Tetragonal Li2Cu2TiS4 from first principles

This crystal was built from Ag2Cu2TiS4 (I-42m; itself a constructed crystal) by replacing Ag by Li.

Method
r2SCAN: meta-GGA DFT (our DFT code), gave the structure
G0W0@r2SCAN: many-body GW (VASP), at the r2SCAN geometry

Computing times, on virtual CPUs of a shared AMD EPYC server
Method | k-points | One run
r2SCAN (our DFT code) | 6×6×6 | 54 s on 1 CPU
mBJ (VASP) | 6×6×6 | not given
v2-sregTM (VASP) | 6×6×6 | not given
HISS (our DFT code) | 3×3×3 | 62 s on 1 CPU
HSE06 (VASP) | 3×3×3 | not given
G0W0@r2SCAN (VASP) | 3×3×3 | not given
evGW0@r2SCAN (VASP) | 2×2×2 | not given
One run is the wall time to compute the 9-atom cell from scratch, at fixed geometry with those k-points, plus any analysis of its bands, orbitals and charges, which differs between methods. Semilocal runs correct the energies, forces and stresses of HISS (our DFT code) and HSE06 (VASP) for a coarse k-mesh, and a single run's time leaves them out.

The G0W0@r2SCAN k-mesh misses a band edge, which was reached by a step of 0.31 eV along the r2SCAN bands. The formation energy's elemental references include the S8 molecule. For the thermal conductivity, force constants were fitted to randomly displaced supercells, with k-meshes of their own, for the phonons' Boltzmann equation with three-phonon, four-phonon and isotope scattering. The crystal is perfect, ordered and at its 0 K volume, and conduction and scattering by electrons are left out. With r2SCAN or PBEsol, half of about 90 measured crystals came within a fifth and nine in ten within a factor of 2, not counting the softest and most anharmonic, for which no value is given. Heat that tunnels between modes is added, by Wigner's formula. A learned potential lacks long-range dipole forces, and is typically 10 to 25% from DFT.

Structure
The crystal is tetragonal (I-42m). Its primitive cell in JSON:
{"lattice_angstrom": [[-2.7508, 2.7508, 5.6331], [2.7508, -2.7508, 5.6331], [2.7508, 2.7508, -5.6331]], "species": ["S", "S", "S", "S", "Ti", "Cu", "Cu", "Li", "Li"], "fractional": [[0.8774, 0.3532, 0.0], [0.6468, 0.6468, 0.5242], [0.3532, 0.8774, 0.0], [0.1226, 0.1226, 0.4758], [0.0, 0.0, 0.0], [0.0, 0.5, 0.5], [0.5, 0.0, 0.5], [0.2679, 0.2679, 0.0], [0.7321, 0.7321, 0.0]]}

Properties
Property | Method and value
Band gap (eV) | r2SCAN gives 1.84, G0W0@r2SCAN gives 2.81
Formation energy (eV/atom) | r2SCAN gives −1.176
Volume per atom (Å³) | r2SCAN gives 18.95
Mean lattice thermal conductivity at 300 K (W/(m K)) | r2SCAN gives 3.98

In r2SCAN the gap is indirect; the valence edge is mainly S p and Cu d; the conduction edge is mainly Ti d. The self-consistent evGW0@r2SCAN in the program VASP gives a band gap of 3.16 eV. Local-orbital BLYP in the program SIESTA disagrees on the volume per atom, giving 20.78 Å³.

Stability
At 0 K, r2SCAN finds no imaginary vibration at the zone centre.